Relaxed structures from a DFT study of an O vacancy holding one H in amorphous In-Ga oxide (In:Ga = 1:1)

They can include metastable forms and reference structures, such as a clean host or a free molecule. Learned potentials proposed many of the starting structures, and made any amorphous part.

A periodic cell (Ga36HIn36O107, charge -1), relaxed in r2SCAN:
180
Lattice="13.3057 0 0 0 13.3057 0 0 0 13.3057" pbc="T T T"
In 11.018 12.918 0.012
O 2.373 2.732 0.098
In 8.713 6.21 0.106
O 11.608 10.844 0.092
O 10.22 7.694 0.314
O 2.199 5.803 0.431
O 5.264 2.675 0.524
In 0.541 1.626 0.57
O 8.01 4.19 0.725
In 5.946 8.292 0.732
O 6.594 6.256 0.822
Ga 11.826 4.088 0.866
O 6.003 10.38 0.88
Ga 9.154 2.784 1.049
In 2.848 7.587 1.061
Ga 7.887 0.009 1.263
O 12.601 5.688 1.308
Ga 2.246 10.975 1.309
O 9.458 12.449 1.407
O 12.08 0.606 1.494
Ga 3.629 2.853 1.478
In 12.896 9.644 1.546
O 1.798 9.218 1.638
O 9.31 9.633 1.82
O 13.292 3.213 1.94
O 8.038 1.687 1.959
O 10.522 3.533 1.988
In 1.183 5.005 2.02
O 0.57 11.38 2.05
O 4.513 7.914 2.3
O 6.46 12.976 2.333
O 1.252 0.723 2.373
O 9.164 6.288 2.377
O 4.041 1.363 2.499
Ga 9.881 7.999 2.495
O 3.464 11.791 2.452
In 7.044 5.252 2.626
O 11.773 8.229 2.623
O 2.853 3.956 2.706
Ga 9.727 11.185 2.717
Ga 12.836 12.718 2.662
In 6.078 1.806 2.751
In 5.527 11.193 2.846
Ga 2.84 0.136 3.143
O 5.503 3.851 3.138
O 11.454 11.409 3.309
O 1.054 6.676 3.372
In 13.16 2.082 3.713
O 8.237 3.896 3.708
O 6.222 9.353 3.686
In 10.118 4.698 3.763
Ga 12.611 7.118 3.829
O 8.367 11.301 3.961
Ga 5.064 7.745 4.059
Ga 3.962 4.21 4.222
O 11.955 5.458 4.181
O 6.58 6.654 4.199
O 9.295 8.474 4.281
O 12.738 0.138 4.357
O 3.751 6.11 4.419
Ga 7.793 9.598 4.579
O 6.821 1.53 4.698
O 11.474 2.923 4.795
O 5.764 12.093 4.843
O 2.594 0.347 4.929
O 1.028 3.285 4.91
Ga 2.103 6.702 4.922
In 7.688 12.999 5.014
Ga 11.531 12.054 5.147
Ga 7.606 3.084 5.234
O 12.118 7.966 5.428
O 10.068 13.277 5.361
O 1.592 8.432 5.502
O 9.098 5.673 5.6
O 4.472 8.359 5.743
Ga 10.464 8.706 5.719
Ga 10.593 1.671 5.811
Ga 7.292 6.029 5.761
O 10.534 10.528 5.833
In 12.894 4.455 5.852
In 2.498 2.198 6.041
O 6.573 4.362 6.047
O 2.997 11.133 5.963
O 1.042 5.976 6.246
Ga 2.984 9.375 6.188
O 9.031 2.593 6.256
O 7.827 9.731 6.395
O 12.793 11.797 6.475
In 4.607 12.354 6.464
In 1.448 12.552 6.531
O 0.804 1.23 6.976
In 0.19 7.826 7.042
O 7.875 12.848 7.096
H 5.515 2.093 7.189
In 4.896 3.782 7.205
O 11.578 5.473 7.195
Ga 9.837 5.97 7.234
In 9.236 11.298 7.237
O 9.739 7.843 7.275
O 3.265 0.272 7.436
O 6.873 6.885 7.368
O 11.247 2.007 7.558
O 3.852 5.61 7.611
In 4.663 7.473 7.733
Ga 7.652 8.688 7.94
O 0.224 3.915 7.977
O 2.86 8.752 7.984
Ga 13.027 2.103 8.121
O 3.001 3.003 8.123
O 12.286 9.138 8.205
Ga 12.548 11.049 8.239
O 1.165 11.13 8.216
In 9.418 2.766 8.307
O 5.626 11.863 8.27
O 5.821 9.029 8.428
In 2.139 4.9 8.635
O 9.046 4.884 8.58
O 10.836 11.765 8.562
Ga 6.93 13.229 8.691
O 7.781 1.725 8.907
Ga 12.339 5.372 8.873
O 0.554 6.504 8.856
O 8.836 9.992 8.852
O 5.934 4.192 9.102
In 10.447 8.47 9.246
Ga 2.095 9.938 9.208
In 3.4 1.209 9.28
In 7.209 5.79 9.419
Ga 5.279 10.483 9.4
O 5.485 0.901 9.544
O 8.179 7.706 9.624
Ga 6.319 2.541 9.694
O 13.029 1.368 9.8
O 11.009 6.501 9.752
O 3.554 10.649 10.12
O 12.05 4.097 10.215
O 7.908 12.686 10.162
O 2.857 6.569 10.262
In 9.684 11.473 10.328
O 12.93 11.598 10.287
O 9.813 2.717 10.416
O 5.742 7.01 10.462
Ga 1.178 7.232 10.512
O 1.056 9.042 10.47
O 2.262 13.204 10.555
O 1.749 4.003 10.694
Ga 0.425 13.184 10.675
In 10.015 4.865 10.765
Ga 6.993 8.336 10.942
O 6.249 10.03 10.899
O 10.786 9.572 11.009
O 3.966 2.226 11.08
In 8.567 1.086 11.324
In 11.567 1.893 11.266
O 10.466 13.258 11.293
Ga 0.133 4.387 11.423
O 8.009 5.327 11.436
O 6.863 2.517 11.492
Ga 4.234 6.617 11.47
Ga 3.17 11.865 11.522
O 0.092 6.211 11.595
In 12.802 10.088 11.647
Ga 3.098 3.609 11.894
O 4.487 4.858 12.054
O 4.794 12.484 12.088
O 8.705 11.127 12.2
O 13.027 0.487 12.298
In 5.332 1.166 12.284
In 6.638 11.392 12.431
O 7.702 8.257 12.645
O 12.697 3.22 12.673
In 6.396 4.269 12.707
O 7.213 0.149 12.846
O 10.64 5.144 12.771
O 4.248 7.898 12.781
O 2.051 11.318 12.826
O 9.882 1.765 12.997
In 12.032 6.865 13.041
O 13.113 8.608 13.048
In 9.691 9.585 13.007

A periodic cell (Ga36HIn36O107, charge -1), relaxed in HSE06:
180
Lattice="13.3057 0 0 0 13.3057 0 0 0 13.3057" pbc="T T T"
In 11.027 12.901 0.023
O 2.376 2.724 0.098
In 8.702 6.213 0.111
O 11.607 10.838 0.077
O 10.21 7.694 0.289
O 5.253 2.658 0.495
O 2.203 5.832 0.461
In 0.544 1.625 0.573
O 7.993 4.199 0.714
In 5.949 8.29 0.733
Ga 11.824 4.08 0.862
O 6.614 6.277 0.857
O 6.006 10.373 0.896
Ga 9.139 2.797 1.045
In 2.869 7.6 1.07
Ga 7.88 0.02 1.255
O 12.606 5.674 1.288
Ga 2.244 10.992 1.321
O 9.448 12.454 1.397
O 12.091 0.586 1.478
Ga 3.637 2.844 1.475
In 12.91 9.63 1.515
O 1.8 9.227 1.597
O 9.334 9.645 1.813
O 8.009 1.701 1.937
O 13.293 3.209 1.939
O 10.507 3.548 1.976
In 1.184 5.009 2.013
O 0.556 11.362 2.06
O 4.519 7.93 2.308
O 6.458 12.975 2.325
O 1.252 0.716 2.36
O 9.178 6.306 2.376
O 4.044 1.365 2.513
Ga 9.889 8.015 2.493
O 3.461 11.794 2.475
In 7.014 5.249 2.63
O 11.783 8.234 2.606
O 2.847 3.949 2.692
Ga 9.723 11.2 2.716
Ga 12.835 12.714 2.666
In 6.074 1.791 2.777
In 5.527 11.206 2.857
O 5.491 3.836 3.127
Ga 2.833 0.144 3.153
O 11.436 11.438 3.323
O 1.035 6.669 3.373
In 13.167 2.087 3.713
O 8.229 3.924 3.707
In 10.098 4.734 3.735
O 6.213 9.38 3.716
Ga 12.6 7.121 3.827
O 8.37 11.314 3.967
Ga 5.064 7.757 4.062
Ga 3.944 4.203 4.214
O 11.923 5.473 4.187
O 6.565 6.65 4.201
O 12.729 0.158 4.343
O 9.297 8.498 4.274
O 3.729 6.102 4.422
Ga 7.795 9.614 4.586
O 6.869 1.531 4.694
O 11.488 2.928 4.788
O 2.548 0.361 4.927
O 1.01 3.274 4.928
Ga 2.084 6.699 4.919
O 5.769 12.121 4.854
In 7.701 12.998 5.036
Ga 7.619 3.099 5.237
Ga 11.527 12.077 5.153
O 12.105 7.98 5.415
O 10.073 13.302 5.366
O 1.589 8.424 5.528
O 9.081 5.68 5.61
O 4.454 8.351 5.741
Ga 10.455 8.717 5.721
Ga 10.598 1.694 5.807
In 12.875 4.454 5.842
Ga 7.278 6.027 5.763
O 10.539 10.538 5.85
In 2.494 2.202 6.041
O 6.551 4.361 6.027
O 3.009 11.132 5.973
O 0.994 5.986 6.22
Ga 2.974 9.375 6.201
O 9.048 2.625 6.257
O 7.843 9.715 6.402
O 12.799 11.822 6.473
In 4.627 12.319 6.487
In 1.463 12.557 6.542
O 0.838 1.224 7.022
In 0.161 7.812 7.026
O 7.887 12.81 7.1
H 5.501 2.119 7.215
In 4.89 3.802 7.213
O 11.569 5.453 7.196
Ga 9.833 5.965 7.237
O 9.753 7.836 7.274
In 9.247 11.276 7.259
O 3.296 0.258 7.426
O 6.858 6.883 7.367
O 11.254 2.02 7.552
O 3.84 5.613 7.641
In 4.66 7.473 7.718
Ga 7.642 8.683 7.95
O 0.23 3.915 7.979
O 2.894 8.77 7.995
Ga 13.031 2.106 8.127
O 3.006 3 8.129
O 12.287 9.128 8.194
Ga 12.554 11.04 8.218
O 1.163 11.105 8.197
In 9.433 2.769 8.308
O 5.644 11.853 8.285
O 5.815 9.02 8.437
O 9.046 4.88 8.586
O 10.845 11.736 8.578
In 2.138 4.878 8.663
Ga 6.953 13.229 8.689
O 7.783 1.736 8.851
Ga 12.34 5.37 8.867
O 0.56 6.493 8.853
O 8.841 9.977 8.859
O 5.953 4.195 9.101
In 10.448 8.466 9.238
Ga 2.094 9.935 9.213
In 3.424 1.203 9.258
In 7.211 5.79 9.432
Ga 5.271 10.473 9.409
O 5.503 0.899 9.53
O 8.162 7.703 9.621
Ga 6.341 2.536 9.662
O 10.999 6.498 9.739
O 13.007 1.363 9.803
O 3.547 10.658 10.122
O 7.964 12.722 10.142
O 12.047 4.107 10.213
O 2.849 6.555 10.293
In 9.688 11.47 10.336
O 12.97 11.597 10.295
O 9.825 2.703 10.413
O 5.745 6.997 10.479
Ga 1.173 7.222 10.512
O 1.052 9.031 10.463
O 2.272 13.21 10.534
O 1.749 4.001 10.712
Ga 0.437 13.195 10.678
In 10.019 4.861 10.764
Ga 6.983 8.332 10.947
O 6.241 10.027 10.906
O 10.782 9.572 10.993
O 3.97 2.204 11.07
In 8.583 1.082 11.344
In 11.568 1.88 11.275
O 10.474 13.244 11.328
Ga 0.126 4.385 11.423
O 8.014 5.317 11.436
O 6.873 2.498 11.468
Ga 4.237 6.601 11.482
Ga 3.179 11.884 11.519
O 0.082 6.207 11.596
In 12.781 10.076 11.619
Ga 3.109 3.58 11.89
O 4.495 4.839 12.06
O 4.812 12.485 12.071
O 8.684 11.09 12.178
O 13.046 0.508 12.295
In 5.346 1.158 12.262
In 6.628 11.371 12.451
O 7.686 8.249 12.646
O 12.684 3.22 12.669
In 6.403 4.238 12.686
O 7.217 0.13 12.836
O 10.63 5.151 12.763
O 4.263 7.878 12.794
O 2.089 11.367 12.85
O 9.865 1.777 12.997
In 12.021 6.856 13.041
O 13.078 8.608 13.022
In 9.698 9.586 13.004
